Relaxed surfaces of SrRuO3 (Pnma)

Miller indices refer to the conventional cell with roughly a = 7.0 Å, b = 3.1 Å, c = 11.4 Å. A slab's termination, or an adsorbate's site, needn't be the most stable one. Unless it was free, the lattice is the bulk crystal's, which may come from another functional.

A (210) slab (72 O, 24 Ru and 24 Sr atoms), relaxed in r2SCAN with the first 44 atoms held:
120
Lattice="9.4711 0 0 0 11.2043 0 0 0 29.0425" pbc="T T F"
Sr 5.648 1.934 11.901
Sr 0.913 3.668 11.901
Sr 8.558 7.537 12.421
Sr 3.823 9.27 12.421
O 1.622 7.896 12.58
O 6.358 8.911 12.58
O 4.212 6.711 12.798
O 8.947 10.096 12.798
O 6.887 5.655 13.067
O 2.152 11.151 13.067
Ru 2.229 6.211 13.154
Ru 6.964 10.595 13.154
Ru 0.279 0.609 13.528
Ru 5.014 4.993 13.528
O 5.091 0.053 13.615
O 0.356 5.549 13.615
O 7.767 1.108 13.884
O 3.031 4.494 13.884
O 0.886 2.293 14.102
O 5.621 3.309 14.102
Sr 3.42 1.934 14.262
Sr 8.156 3.668 14.262
Sr 6.33 7.537 14.781
Sr 1.595 9.27 14.781
O 8.865 7.896 14.94
O 4.129 8.911 14.94
O 1.984 6.711 15.158
O 6.719 10.096 15.158
O 4.659 5.655 15.427
O 9.395 11.151 15.427
Ru 0.001 6.211 15.514
Ru 4.736 10.595 15.514
Ru 7.522 0.609 15.888
Ru 2.786 4.993 15.888
O 2.863 0.053 15.976
O 7.599 5.549 15.976
O 5.539 1.108 16.245
O 0.803 4.494 16.245
O 8.129 2.293 16.463
O 3.393 3.309 16.463
Sr 1.192 1.934 16.622
Sr 5.928 3.668 16.622
Sr 4.102 7.537 17.141
Sr 8.838 9.27 17.141
Sr 3.678 7.613 7.768
O 6.176 7.858 7.831
O 1.441 8.948 7.831
Sr 8.413 9.194 7.768
O 8.587 6.683 8.166
O 3.852 10.124 8.166
O 1.791 5.76 8.37
O 6.527 11.046 8.37
Ru 6.708 6.253 8.609
Ru 1.973 10.554 8.609
Ru 4.821 0.496 8.896
Ru 0.085 5.107 8.896
O 4.769 5.651 8.912
O 0.034 11.156 8.912
O 2.77 1.131 9.146
O 7.506 4.471 9.146
Sr 8.002 1.938 9.332
Sr 3.267 3.664 9.332
O 5.452 2.185 9.408
O 0.717 3.417 9.408
Sr 1.348 7.534 10.075
Sr 6.084 9.272 10.075
O 3.852 7.929 10.229
O 8.588 8.877 10.229
O 6.39 6.731 10.484
O 1.654 10.075 10.484
O 9.058 5.649 10.726
O 4.322 11.157 10.726
Ru 4.421 6.217 10.815
Ru 9.157 10.59 10.815
Ru 2.488 0.643 11.146
Ru 7.223 4.959 11.146
O 7.313 0.045 11.26
O 2.577 5.557 11.26
O 0.504 1.111 11.513
O 5.24 4.491 11.513
O 3.107 2.304 11.727
O 7.843 3.298 11.726
O 6.643 7.907 17.316
O 1.908 8.9 17.316
O 9.246 6.713 17.529
O 4.511 10.094 17.529
O 2.438 5.647 17.783
O 7.173 11.159 17.783
Ru 7.263 6.245 17.897
Ru 2.527 10.561 17.897
Ru 5.329 0.615 18.228
Ru 0.594 4.987 18.228
O 0.693 0.047 18.317
O 5.428 5.555 18.316
O 3.361 1.129 18.558
O 8.096 4.473 18.558
O 5.898 2.327 18.813
O 1.163 3.275 18.813
Sr 8.402 1.932 18.967
Sr 3.667 3.67 18.967
O 4.298 7.787 19.635
O 9.034 9.019 19.635
Sr 1.748 7.541 19.71
Sr 6.484 9.266 19.71
O 6.98 6.733 19.896
O 2.245 10.073 19.896
O 4.981 0.048 20.13
O 0.246 5.554 20.13
Ru 4.93 6.098 20.146
Ru 0.194 10.709 20.146
Ru 3.042 0.651 20.433
Ru 7.778 4.951 20.433
O 7.96 0.158 20.672
O 3.224 5.444 20.672
O 1.163 1.08 20.877
O 5.899 4.522 20.877
O 3.574 2.256 21.211
O 8.31 3.346 21.211
Sr 6.073 2.01 21.274
Sr 1.337 3.592 21.274

A (211) slab (120 O, 40 Ru and 40 Sr atoms), relaxed in r2SCAN with the first 80 atoms held:
200
Lattice="9.4711 0 0 4.4561 22.9004 0 0 0 27.5066" pbc="T T F"
O 5.342 2.817 11.507
Ru 9.47 5.577 11.501
O 7.57 14.267 11.507
Ru 11.698 17.027 11.501
Sr 7.877 2.433 11.589
Sr 10.105 13.883 11.589
O 10.077 3.811 11.716
O 7.487 5.015 11.747
O 4.812 6.103 11.701
O 12.305 15.261 11.716
O 9.716 16.465 11.747
O 7.04 17.553 11.701
O 3.932 10.721 11.838
O 6.16 22.171 11.838
Sr 3.141 4.129 11.946
Sr 5.369 15.579 11.946
O 4.38 0.248 12.319
Ru 11.421 11.136 12.29
O 6.608 11.698 12.319
Ru 13.649 22.586 12.29
O 7.319 0.239 12.878
Ru 2.507 0.801 12.907
O 9.547 11.689 12.878
Ru 4.735 12.251 12.907
Sr 10.786 7.808 13.251
Sr 13.014 19.258 13.251
O 0.524 1.216 13.359
O 2.752 12.666 13.359
O 9.115 5.834 13.496
O 6.44 6.922 13.45
O 3.85 8.126 13.481
O 11.343 17.284 13.496
O 8.668 18.372 13.45
O 6.078 19.576 13.481
Sr 6.051 9.504 13.609
Sr 8.279 20.954 13.609
Ru 4.457 6.36 13.696
O 8.586 9.12 13.69
Ru 6.685 17.81 13.696
O 10.814 20.57 13.69
O 3.114 2.331 13.816
Ru 7.242 5.09 13.811
O 5.342 13.781 13.816
Ru 9.47 16.541 13.811
Sr 5.648 1.946 13.898
Sr 7.877 13.397 13.898
O 7.849 3.324 14.026
O 2.584 5.617 14.011
O 10.077 14.774 14.026
O 4.812 17.067 14.011
O 5.259 4.529 14.056
O 11.175 10.234 14.148
O 7.487 15.979 14.056
O 13.403 21.685 14.148
Sr 0.913 3.642 14.255
Sr 3.141 15.093 14.255
Ru 9.193 10.649 14.6
O 4.38 11.212 14.629
Ru 11.421 22.1 14.6
O 6.608 22.662 14.629
Ru 0.279 0.314 15.217
O 7.319 11.202 15.187
Ru 2.507 11.765 15.217
O 9.547 22.653 15.187
Sr 8.558 7.321 15.561
Sr 10.786 18.771 15.561
O 7.767 0.729 15.668
O 9.995 12.18 15.668
O 6.887 5.347 15.805
O 4.212 6.435 15.76
O 1.622 7.64 15.791
O 9.115 16.797 15.805
O 6.44 17.885 15.76
O 3.85 19.09 15.791
Sr 3.823 9.017 15.918
Sr 6.051 20.468 15.918
Ru 2.229 5.873 16.006
O 6.358 8.633 16
Ru 4.457 17.324 16.006
O 8.586 20.083 16
O 7.471 0.58 7.282
O 9.699 12.03 7.282
Ru 6.87 1.698 8.468
Ru 9.098 13.148 8.468
Sr 5.939 8.816 8.671
Sr 8.167 20.266 8.671
O 5.092 2.216 8.759
O 7.32 13.666 8.759
O 4.048 6.829 8.924
O 10.84 7.773 8.902
O 8.45 9.018 8.864
Sr 10.776 10.252 8.865
O 6.276 18.28 8.924
O 13.068 19.223 8.902
O 10.678 20.468 8.864
Sr 13.004 21.702 8.865
O 3.735 9.939 8.968
O 5.963 21.389 8.968
O 7.885 3.064 9.061
O 10.113 14.514 9.061
Ru 2.336 6.132 9.315
Ru 8.952 7.286 9.29
Ru 4.564 17.582 9.315
Ru 11.18 18.736 9.29
Sr 1.005 2.958 9.428
O 9.766 5.428 9.447
O 7.026 6.652 9.445
Sr 3.233 14.408 9.428
O 11.994 16.878 9.447
O 9.254 18.102 9.445
O 2.994 4.355 9.485
Sr 5.451 4.698 9.489
O 5.222 15.805 9.485
Sr 7.679 16.148 9.489
O 6.111 11.202 9.581
O 8.339 22.653 9.581
Ru 4.217 11.448 10.015
Ru 6.445 22.898 10.015
O 6.542 0.717 10.074
O 8.77 12.167 10.073
O 9.534 0.652 10.503
O 11.762 12.102 10.503
Ru 4.663 1.277 10.569
Ru 6.891 12.728 10.569
Sr 3.599 8.316 10.944
Sr 5.827 19.766 10.944
O 2.712 1.734 11.059
O 4.94 13.184 11.059
O 1.838 6.307 11.213
O 8.634 7.43 11.219
O 6.102 8.633 11.172
O 4.066 17.757 11.213
O 10.862 18.88 11.219
O 8.33 20.084 11.172
Sr 8.317 10.033 11.31
Sr 10.545 21.483 11.31
Ru 6.656 6.851 11.42
O 10.835 9.593 11.355
Ru 8.884 18.301 11.42
O 13.063 21.043 11.355
Ru 5.043 4.599 16.086
Ru 7.271 16.05 16.086
Sr 3.382 1.418 16.197
O 0.864 1.858 16.152
Sr 5.61 12.868 16.197
O 3.092 13.308 16.152
O 5.597 2.817 16.335
O 3.065 4.02 16.287
O 9.861 5.144 16.293
O 7.825 14.267 16.335
O 5.293 15.471 16.288
O 12.089 16.594 16.293
O 8.987 9.717 16.448
O 11.215 21.167 16.448
Sr 8.1 3.134 16.563
Sr 10.329 14.585 16.562
Ru 7.037 10.173 16.937
Ru 9.265 21.623 16.937
O 2.165 10.798 17.004
O 4.393 22.248 17.004
O 5.157 10.734 17.433
O 7.385 22.184 17.433
Ru 7.482 0.002 17.492
Ru 9.71 11.453 17.492
O 5.589 0.248 17.926
O 7.817 11.698 17.926
Sr 6.248 6.752 18.018
O 8.706 7.096 18.021
Sr 8.477 18.202 18.018
O 10.934 18.546 18.021
O 4.674 4.798 18.062
O 1.933 6.023 18.059
Sr 10.694 8.493 18.079
O 6.902 16.249 18.062
O 4.161 17.473 18.059
Sr 12.922 19.943 18.079
Ru 2.747 4.164 18.217
Ru 9.363 5.318 18.191
Ru 4.975 15.614 18.217
Ru 11.591 16.768 18.191
O 3.815 8.387 18.446
O 6.043 19.837 18.446
O 7.965 1.511 18.538
O 10.193 12.962 18.538
Sr 0.923 1.199 18.642
O 3.249 2.432 18.643
O 0.859 3.678 18.605
O 7.651 4.621 18.583
Sr 3.151 12.649 18.641
O 5.477 13.883 18.643
O 3.087 15.128 18.605
O 9.879 16.071 18.583
O 6.607 9.234 18.747
O 8.835 20.684 18.747
Sr 5.76 2.634 18.836
Sr 7.988 14.084 18.836
Ru 4.829 9.752 19.038
Ru 7.057 21.203 19.038
O 4.228 10.87 20.225
O 6.456 22.32 20.225

A (212) slab (72 O, 24 Ru and 24 Sr atoms), relaxed in r2SCAN:
120
Lattice="9.4711 0 0 4.4561 12.1581 0 0 0 29.4597" pbc="T T F"
O 13.02 10.526 7.595
O 5.855 11.8 8.543
Ru 13.462 11.664 8.811
Sr 8.514 2.693 8.984
O 4.016 0.291 9.08
O 10.419 4.064 9.188
O 11.413 6.637 9.197
Sr 3.779 8.478 9.223
O 7.601 5.087 9.256
O 8.715 7.504 9.308
Ru 9.693 5.846 9.362
Sr 3.296 4.564 9.536
O 7.401 0.296 9.591
O 6.333 8.696 9.561
O 4.921 6.315 9.742
Ru 6.836 6.912 9.695
Sr 8.605 9.988 9.666
Ru 2.408 0.725 9.778
O 11.031 9.665 9.958
O 0.479 1.252 10.289
O 4.005 10.797 10.607
O 3.173 2.227 10.741
Sr 5.757 1.732 10.933
Ru 11.473 11.07 11.075
O 9.161 5.642 11.237
O 7.917 3.141 11.258
O 5.303 4.195 11.349
Ru 7.253 4.967 11.288
O 6.593 11.724 11.279
Sr 10.952 7.654 11.48
O 6.536 6.846 11.619
Sr 10.544 3.423 11.677
O 9.592 11.527 11.681
Ru 4.585 6.066 11.767
O 3.968 7.916 11.751
Ru 0.254 0.028 11.914
O 2.638 5.414 11.855
O 8.656 8.906 12.033
Sr 6.101 9.329 12.034
O 7.756 0.326 12.391
O 11.213 9.915 12.766
Sr 3.475 0.925 13.066
O 0.911 1.329 13.089
Ru 9.217 10.234 13.227
O 6.906 4.807 13.323
O 5.619 2.288 13.394
Ru 5.024 4.102 13.399
O 4.365 10.839 13.4
O 3.048 3.423 13.553
Sr 8.579 6.784 13.556
Sr 8.172 2.603 13.741
O 4.239 5.914 13.763
Ru 2.249 5.254 13.891
O 11.138 7.048 13.932
O 7.335 10.685 13.879
O 9.825 4.562 13.99
Ru 11.966 11.287 14.068
O 6.389 8.015 14.238
Sr 3.832 8.447 14.212
O 9.974 11.605 14.551
O 8.965 9.046 14.909
Sr 1.18 0.047 15.248
O 8.094 0.479 15.222
Ru 6.973 9.365 15.391
O 3.345 1.445 15.527
O 4.658 3.931 15.471
Ru 2.763 3.239 15.569
O 11.604 9.967 15.581
O 10.244 2.579 15.697
Sr 6.311 5.891 15.719
Sr 5.903 1.71 15.903
O 1.964 5.071 15.907
O 7.577 3.687 16.137
Ru 9.459 4.391 16.062
O 8.864 6.205 16.066
O 5.103 9.813 16.059
Ru 9.722 10.418 16.233
O 4.101 7.165 16.371
Sr 11.007 7.568 16.393
O 7.726 10.737 16.694
O 6.727 8.168 17.069
Sr 12.838 11.323 17.425
O 10.283 11.746 17.427
Ru 4.758 8.466 17.545
O 2.375 3.08 17.605
O 1.044 0.577 17.709
Ru 9.898 2.427 17.693
O 7.946 1.648 17.841
Sr 3.939 5.071 17.782
O 9.348 9.125 17.778
Sr 3.53 0.84 17.979
O 9.179 4.299 18.112
O 5.323 2.851 18.222
Ru 7.23 3.527 18.172
O 6.567 5.352 18.202
O 12.346 8.928 18.181
Ru 7.466 9.582 18.384
Sr 8.727 6.762 18.527
O 11.309 6.267 18.718
O 5.462 9.854 18.853
O 4.532 7.241 19.171
O 7.908 10.987 19.502
O 9.561 2.178 19.718
Ru 12.075 7.768 19.681
Ru 7.647 1.582 19.765
Sr 10.334 10.664 19.793
Sr 1.715 3.93 19.924
O 7.081 8.197 19.869
O 12.606 11.956 19.899
Ru 4.79 2.648 20.098
Sr 1.233 0.015 20.236
O 5.768 0.99 20.152
O 6.882 3.407 20.204
O 3.07 1.857 20.263
O 4.064 4.43 20.271
O 10.466 8.202 20.379
Sr 5.969 5.801 20.476
Ru 5.477 8.987 20.649
O 3.612 8.852 20.916
O 5.918 10.124 21.866

A (111) slab (96 O, 32 Ru and 32 Sr atoms), relaxed in r2SCAN:
160
Lattice="13.1518 0 0 -5.9337 13.4175 0 0 0 26.4053" pbc="T T F"
O 2.494 1.538 7.837
O 8.857 1.553 7.794
O 6.103 8.247 7.837
O -0.686 8.262 7.794
Sr 6.51 0.974 8.08
Sr -3.033 7.683 8.08
O 12.196 0.4 8.205
O 2.552 4.328 8.22
O 2.653 7.109 8.205
O 6.161 11.037 8.22
O 6.999 3.386 8.477
O -2.544 10.095 8.477
Ru 8.872 3.219 8.603
O 10.86 3.425 8.639
Ru -0.671 9.928 8.603
O 1.317 10.133 8.639
Sr 0.262 2.458 8.694
Sr 3.871 9.167 8.694
Ru 3.376 2.72 8.943
Sr 6.592 5.912 8.921
Ru 6.985 9.429 8.943
Sr -2.951 12.621 8.921
Ru 3.412 5.772 9.146
Ru 7.021 12.48 9.146
O 9.127 5.333 9.187
O -0.416 12.042 9.187
O -0.233 4.891 9.484
O 3.376 11.6 9.484
O 4.534 1.316 9.581
Ru -2.063 5.074 9.624
O 8.143 8.024 9.581
Ru 1.546 11.783 9.624
Sr 10.13 0.563 9.652
Sr 0.587 7.272 9.652
O 4.598 4.253 9.938
O 8.207 10.961 9.938
O 1.09 0.419 10.186
O 7.608 0.373 10.246
O -1.935 7.082 10.246
O 4.699 7.128 10.186
O 2.489 3.113 10.649
O 8.965 3.145 10.558
O 6.099 9.821 10.649
O -0.578 9.853 10.558
Sr 6.375 2.643 10.846
Sr -3.168 9.352 10.846
O 2.555 5.988 10.905
O 6.164 12.697 10.905
O 12.165 2.081 11.033
O 2.622 8.789 11.033
Ru 9.05 4.999 11.269
O 7.175 5.128 11.283
Ru -0.493 11.708 11.269
O -2.368 11.837 11.283
O -2.082 4.951 11.574
O 1.527 11.66 11.574
Ru 3.579 4.394 11.711
Ru 7.188 11.103 11.711
Sr 3.143 0.893 11.761
Sr 0.428 4.122 11.789
Sr 6.752 7.602 11.761
Sr 4.037 10.831 11.789
Ru 0.018 0.744 11.875
Ru 3.627 7.453 11.875
O 5.623 0.193 12.097
O 9.232 6.902 12.097
O -0.02 6.688 12.243
O 3.589 13.397 12.243
Ru 7.664 0.161 12.304
Ru -1.879 6.87 12.304
O 4.548 3.015 12.53
O 8.157 9.723 12.53
Sr 10.257 2.382 12.708
O 4.619 5.867 12.729
Sr 0.714 9.091 12.708
O -4.923 12.575 12.729
O 1.146 2.008 12.991
O 4.755 8.717 12.991
O 7.714 2.024 13.082
O -1.829 8.733 13.082
O 9.047 4.684 13.324
O -0.496 11.393 13.324
O 2.463 4.701 13.414
O 6.072 11.41 13.414
O 12.141 0.842 13.676
Sr 6.504 4.326 13.697
O 2.599 7.551 13.676
Sr -3.039 11.035 13.697
O -0.939 3.694 13.875
O 2.67 10.403 13.875
Ru 9.097 6.548 14.101
Ru -0.446 13.257 14.101
O 3.629 0.021 14.162
O 7.238 6.73 14.162
O -2.014 6.515 14.308
O 1.595 13.224 14.308
Ru 3.591 5.964 14.53
Ru 7.2 12.673 14.53
Sr 3.181 2.587 14.617
Sr 0.466 5.816 14.645
Sr 6.79 9.296 14.617
Sr 4.075 12.525 14.645
Ru 0.03 2.315 14.694
Ru 3.639 9.024 14.694
O 5.691 1.757 14.831
O 9.3 8.466 14.831
O 9.586 1.581 15.122
Ru 7.711 1.71 15.136
O 0.043 8.29 15.122
Ru -1.832 8.419 15.136
O 4.596 4.628 15.372
O -4.947 11.337 15.372
O 1.054 0.721 15.5
O 4.663 7.429 15.5
Sr 10.386 4.065 15.559
Sr 0.843 10.774 15.559
O 1.12 3.596 15.756
O 7.796 3.564 15.848
O -1.747 10.273 15.847
O 4.729 10.305 15.756
O 2.519 6.29 16.219
O 9.153 6.336 16.159
O -0.39 13.044 16.159
O 6.128 12.998 16.219
O -0.989 2.456 16.467
O 2.62 9.165 16.467
Ru 5.672 1.635 16.781
O -0.925 5.393 16.824
Sr 6.631 6.145 16.753
Ru 9.281 8.343 16.781
O 2.684 12.102 16.824
Sr -2.912 12.854 16.753
O 3.842 1.817 16.922
O 7.451 8.526 16.922
O 7.634 1.376 17.218
O -1.909 8.084 17.218
Ru 0.197 0.937 17.26
Ru 3.806 7.646 17.259
Sr 10.169 0.797 17.485
Ru 0.233 3.988 17.462
Sr 0.627 7.506 17.485
Ru 3.842 10.697 17.462
Sr 3.347 4.251 17.711
Sr 6.956 10.96 17.711
O 5.901 3.284 17.766
Ru 7.889 3.49 17.802
O -3.642 9.993 17.766
Ru -1.654 10.199 17.802
O 9.762 3.323 17.928
O 0.22 10.032 17.928
O 1.057 2.38 18.185
O 4.565 6.308 18.201
O 4.666 9.089 18.185
O -4.978 13.017 18.201
Sr 10.251 5.735 18.326
Sr 0.708 12.443 18.326
O 1.115 5.17 18.568
O 7.904 5.156 18.611
O -1.639 11.865 18.611
O 4.724 11.879 18.568

A (010) slab (96 O, 32 Ru and 32 Sr atoms), relaxed in r2SCAN:
160
Lattice="11.2043 0 0 0 13.7744 0 0 0 26.7829" pbc="T T F"
O 1.388 0.961 6.955
O 4.222 4.405 6.955
O 1.388 7.848 6.955
O 4.222 11.292 6.955
O 9.397 1.304 7.436
O 7.417 4.748 7.436
O 9.397 8.191 7.436
O 7.417 11.635 7.436
Sr 2.055 3.248 7.551
Sr 3.555 6.692 7.551
Sr 2.055 10.135 7.551
Sr 3.555 13.579 7.551
Ru 11.062 0.782 7.948
O 5.562 1.156 7.872
Ru 5.753 4.226 7.948
O 0.048 4.6 7.872
Ru 11.062 7.669 7.948
O 5.562 8.043 7.872
Ru 5.753 11.113 7.948
O 0.048 11.487 7.872
Sr 7.606 0.057 8.747
Sr 9.208 3.5 8.747
Sr 7.606 6.944 8.747
Sr 9.208 10.388 8.747
O 3.251 1.562 9.228
O 2.359 5.006 9.228
O 3.251 8.45 9.228
O 2.359 11.893 9.228
O 0.18 2.058 9.382
Ru 5.046 2.164 9.365
O 5.431 5.501 9.382
Ru 0.565 5.608 9.365
O 0.18 8.945 9.382
Ru 5.046 9.051 9.365
O 5.431 12.388 9.382
Ru 0.565 12.495 9.365
O 6.754 3.242 9.47
O 10.061 6.685 9.47
O 6.754 10.129 9.47
O 10.061 13.572 9.47
O 8.962 1.949 10.819
O 7.853 5.392 10.819
O 8.962 8.836 10.819
O 7.853 12.279 10.819
O 1.133 0.019 10.995
Ru 10.613 1.088 10.995
O 5.573 1.233 11.025
Sr 1.99 2.914 10.983
O 4.477 3.463 10.995
Ru 6.202 4.531 10.995
O 0.037 4.676 11.025
Sr 3.621 6.358 10.983
O 1.133 6.906 10.995
Ru 10.613 7.975 10.995
O 5.573 8.12 11.025
Sr 1.99 9.802 10.983
O 4.477 10.35 10.995
Ru 6.202 11.419 10.995
O 0.037 11.563 11.025
Sr 3.621 13.245 10.983
Sr 7.555 0.474 12.419
Sr 9.259 3.917 12.419
Sr 7.555 7.361 12.419
Sr 9.259 10.805 12.419
O 3.289 1.454 12.644
O 0.06 2.186 12.572
Ru 4.968 2.283 12.601
O 6.721 3.363 12.587
O 2.321 4.897 12.644
O 5.551 5.63 12.572
Ru 0.643 5.726 12.601
O 10.094 6.807 12.587
O 3.289 8.341 12.644
O 0.06 9.073 12.572
Ru 4.968 9.17 12.601
O 6.721 10.25 12.587
O 2.321 11.784 12.644
O 5.551 12.517 12.572
Ru 0.643 12.613 12.601
O 10.094 13.694 12.587
O 8.891 1.978 14.13
O 7.924 5.421 14.13
O 8.891 8.865 14.13
O 7.924 12.309 14.13
O 1.119 0.068 14.187
Ru 10.57 1.149 14.173
O 5.662 1.246 14.202
O 4.492 3.512 14.187
Ru 6.245 4.593 14.173
O 11.153 4.689 14.202
O 1.119 6.956 14.187
Ru 10.57 8.036 14.173
O 5.662 8.133 14.202
O 4.492 10.399 14.187
Ru 6.245 11.48 14.173
O 11.153 11.577 14.202
Sr 1.953 2.958 14.355
Sr 3.658 6.401 14.355
Sr 1.953 9.845 14.355
Sr 3.658 13.288 14.355
O 11.175 2.199 15.749
O 5.639 5.643 15.749
O 11.175 9.086 15.749
O 5.639 12.53 15.749
Sr 7.593 0.517 15.792
Ru 5.011 2.344 15.779
O 6.735 3.413 15.779
Sr 9.222 3.96 15.792
Ru 0.599 5.787 15.779
O 10.08 6.856 15.779
Sr 7.593 7.404 15.792
Ru 5.011 9.231 15.779
O 6.735 10.3 15.779
Sr 9.222 10.847 15.792
Ru 0.599 12.675 15.779
O 10.08 13.743 15.779
O 3.36 1.483 15.955
O 2.25 4.927 15.955
O 3.36 8.37 15.955
O 2.25 11.814 15.955
O 1.152 0.19 17.305
O 4.458 3.633 17.305
O 1.152 7.077 17.305
O 4.458 10.521 17.305
Ru 10.649 1.268 17.41
O 5.782 1.375 17.392
Ru 6.166 4.711 17.41
O 11.033 4.819 17.392
Ru 10.649 8.155 17.41
O 5.782 8.262 17.392
Ru 6.166 11.599 17.41
O 11.033 11.706 17.392
O 8.854 1.871 17.546
O 7.961 5.314 17.546
O 8.854 8.758 17.546
O 7.961 12.201 17.546
Sr 2.004 3.374 18.028
Sr 3.606 6.818 18.028
Sr 2.004 10.262 18.028
Sr 3.606 13.705 18.028
Ru 5.46 2.65 18.827
Ru 0.151 6.094 18.827
Ru 5.46 9.537 18.827
Ru 0.151 12.981 18.827
O 11.164 2.276 18.903
O 5.651 5.72 18.903
O 11.164 9.163 18.903
O 5.651 12.607 18.903
Sr 7.659 0.183 19.224
Sr 9.156 3.627 19.224
Sr 7.659 7.07 19.224
Sr 9.156 10.514 19.224
O 3.795 2.128 19.337
O 1.815 5.571 19.337
O 3.795 9.015 19.337
O 1.815 12.459 19.337
O 6.99 2.468 19.82
O 9.825 5.912 19.82
O 6.99 9.355 19.82
O 9.825 12.799 19.82

A (013) slab (120 O, 40 Ru and 40 Sr atoms), relaxed in r2SCAN:
200
Lattice="6.8872 0 0 0.0279 29.6885 0 0 0 29.4403" pbc="T T F"
O 5.191 3.827 7.759
O 5.148 11.23 7.761
O 5.204 18.672 7.76
O 5.162 26.074 7.761
Sr 3.359 2.673 9
Sr 6.871 10.005 9.049
Sr 3.373 17.518 9
Sr 6.885 24.85 9.049
Ru 4.06 11.557 9.141
Ru 4.074 26.401 9.141
Ru 6.23 4.234 9.15
Ru 6.244 19.078 9.15
O 2.334 4.704 9.378
O 0.997 12.08 9.384
O 2.348 19.549 9.379
O 1.011 26.924 9.383
O 0.287 2.686 9.791
O 3.06 10.068 9.798
O 0.301 17.53 9.791
O 3.074 24.912 9.798
O 3.477 13.141 10.042
O 3.491 27.985 10.042
O 6.831 5.761 10.063
O 6.845 20.605 10.062
O 4.871 0.992 10.154
O 5.31 8.406 10.248
O 4.885 15.836 10.154
O 5.324 23.25 10.248
Sr 6.253 13.699 10.429
Sr 6.267 28.544 10.429
O 4.909 3.759 10.513
Sr 3.974 6.293 10.5
O 4.922 18.603 10.513
Sr 3.988 21.137 10.5
O 5.351 11.12 10.557
O 5.364 25.964 10.557
Ru 1.194 4.246 10.847
Ru 2.198 11.685 10.775
Ru 1.207 19.09 10.847
Ru 2.211 26.53 10.774
Ru 5.849 2.109 11.323
Ru 5.863 16.953 11.323
Ru 4.32 9.514 11.428
Ru 4.334 24.358 11.428
Sr 2.984 0.19 11.639
O 2.282 2.674 11.624
O 1.12 10.126 11.58
Sr 2.998 15.034 11.64
O 2.296 17.518 11.624
O 1.134 24.97 11.58
Sr 0.335 7.627 11.717
Sr 0.349 22.471 11.717
O 1.363 13.005 11.932
O 1.377 27.849 11.932
O 2.02 5.504 12.007
O 2.033 20.348 12.007
O 0.109 0.674 12.143
O 0.123 15.518 12.143
O 3.222 8.001 12.168
O 3.236 22.846 12.168
O 6.86 3.506 12.396
O 3.433 11.057 12.359
O 6.874 18.35 12.396
O 3.447 25.901 12.359
O 4.92 13.66 12.602
O 4.934 28.504 12.602
O 5.362 6.234 12.672
O 5.375 21.078 12.672
O 4.75 1.601 12.936
Sr 6.351 11.543 12.92
O 4.764 16.445 12.937
Sr 6.365 26.388 12.919
Sr 4.006 4.127 12.959
O 5.473 9.01 12.979
Sr 4.02 18.971 12.959
O 5.487 23.855 12.979
Ru 2.325 9.539 13.169
Ru 2.339 24.383 13.168
Ru 1.17 2.085 13.264
Ru 1.184 16.929 13.264
Ru 5.777 0.03 13.737
Ru 5.791 14.874 13.738
Ru 4.4 7.417 13.868
Ru 4.414 22.261 13.868
O 1.276 7.981 14.035
Sr 2.882 12.863 14.036
O 1.29 22.825 14.035
Sr 2.896 27.707 14.036
O 2.196 0.503 14.077
Sr 0.517 5.466 14.088
O 2.21 15.347 14.078
Sr 0.531 20.311 14.088
O 1.438 10.748 14.324
O 1.452 25.593 14.323
O 2.012 3.295 14.391
O 2.026 18.139 14.392
O 0.063 13.434 14.647
O 0.077 28.278 14.647
O 3.39 5.86 14.671
O 3.404 20.705 14.671
O 6.838 1.41 14.793
O 3.511 8.984 14.769
O 6.852 16.254 14.794
O 3.525 23.828 14.769
O 4.889 11.549 15.049
O 4.903 26.394 15.049
O 5.463 4.096 15.117
O 5.477 18.94 15.117
Sr 4.019 1.981 15.405
O 5.625 6.864 15.405
Sr 6.384 9.378 15.353
O 4.705 14.342 15.363
Sr 4.033 16.825 15.405
O 5.639 21.708 15.406
Sr 6.398 24.222 15.353
O 4.719 29.186 15.363
Ru 2.501 7.428 15.573
Ru 2.515 22.272 15.573
Ru 1.124 14.815 15.703
Ru 1.138 29.659 15.703
Ru 5.731 12.76 16.176
Ru 5.745 27.604 16.176
Ru 4.576 5.306 16.272
Ru 4.59 20.15 16.272
Sr 0.55 3.301 16.521
O 1.428 5.834 16.461
Sr 2.895 10.717 16.481
O 2.151 13.244 16.504
Sr 0.564 18.145 16.521
O 1.442 20.678 16.461
Sr 2.909 25.562 16.481
O 2.165 28.088 16.504
O 1.981 1.184 16.838
O 1.54 8.61 16.768
O 1.995 16.028 16.839
O 1.554 23.454 16.768
O 0.041 11.338 17.044
O 0.055 26.183 17.044
O 3.468 3.787 17.082
O 3.482 18.631 17.082
O 3.679 6.843 17.273
O 6.792 14.171 17.298
O 3.693 21.687 17.273
O 6.806 29.015 17.298
O 4.881 9.34 17.433
O 4.896 24.185 17.433
O 5.538 1.84 17.508
O 5.552 16.684 17.508
Sr 6.566 7.217 17.723
Sr 6.58 22.062 17.723
O 4.619 12.17 17.817
Sr 3.917 14.654 17.801
O 4.633 27.015 17.816
Sr 3.931 29.498 17.801
O 5.781 4.718 17.86
O 5.795 19.562 17.86
Ru 2.581 5.33 18.012
Ru 2.595 20.174 18.012
Ru 1.052 12.736 18.117
Ru 1.066 27.58 18.117
Ru 5.707 10.599 18.594
Ru 5.722 25.443 18.594
Ru 4.704 3.159 18.666
Ru 4.718 18.003 18.666
O 1.551 3.725 18.883
Sr 2.927 8.551 18.94
O 1.992 11.085 18.928
O 1.565 18.569 18.883
Sr 2.941 23.395 18.94
O 2.007 25.93 18.927
Sr 0.648 1.145 19.011
Sr 0.662 15.989 19.011
O 1.591 6.439 19.193
O 1.605 21.283 19.193
O 2.03 13.853 19.287
O 2.044 28.697 19.286
O 3.424 1.703 19.398
O 0.07 9.084 19.378
O 3.438 16.548 19.399
O 0.084 23.928 19.378
O 3.841 4.776 19.642
O 6.614 12.158 19.65
O 3.855 19.621 19.642
O 6.628 27.003 19.65
O 5.905 2.764 20.057
O 4.567 10.14 20.062
O 5.918 17.609 20.057
O 4.581 24.984 20.062
Ru 2.841 3.287 20.299
Ru 0.671 10.61 20.29
Ru 2.855 18.132 20.299
Ru 0.685 25.454 20.29
Sr 0.03 4.839 20.391
Sr 3.542 12.171 20.44
Sr 0.044 19.683 20.392
Sr 3.556 27.015 20.44
O 1.754 3.614 21.679
O 1.71 11.017 21.681
O 1.767 18.459 21.679
O 1.725 25.861 21.681
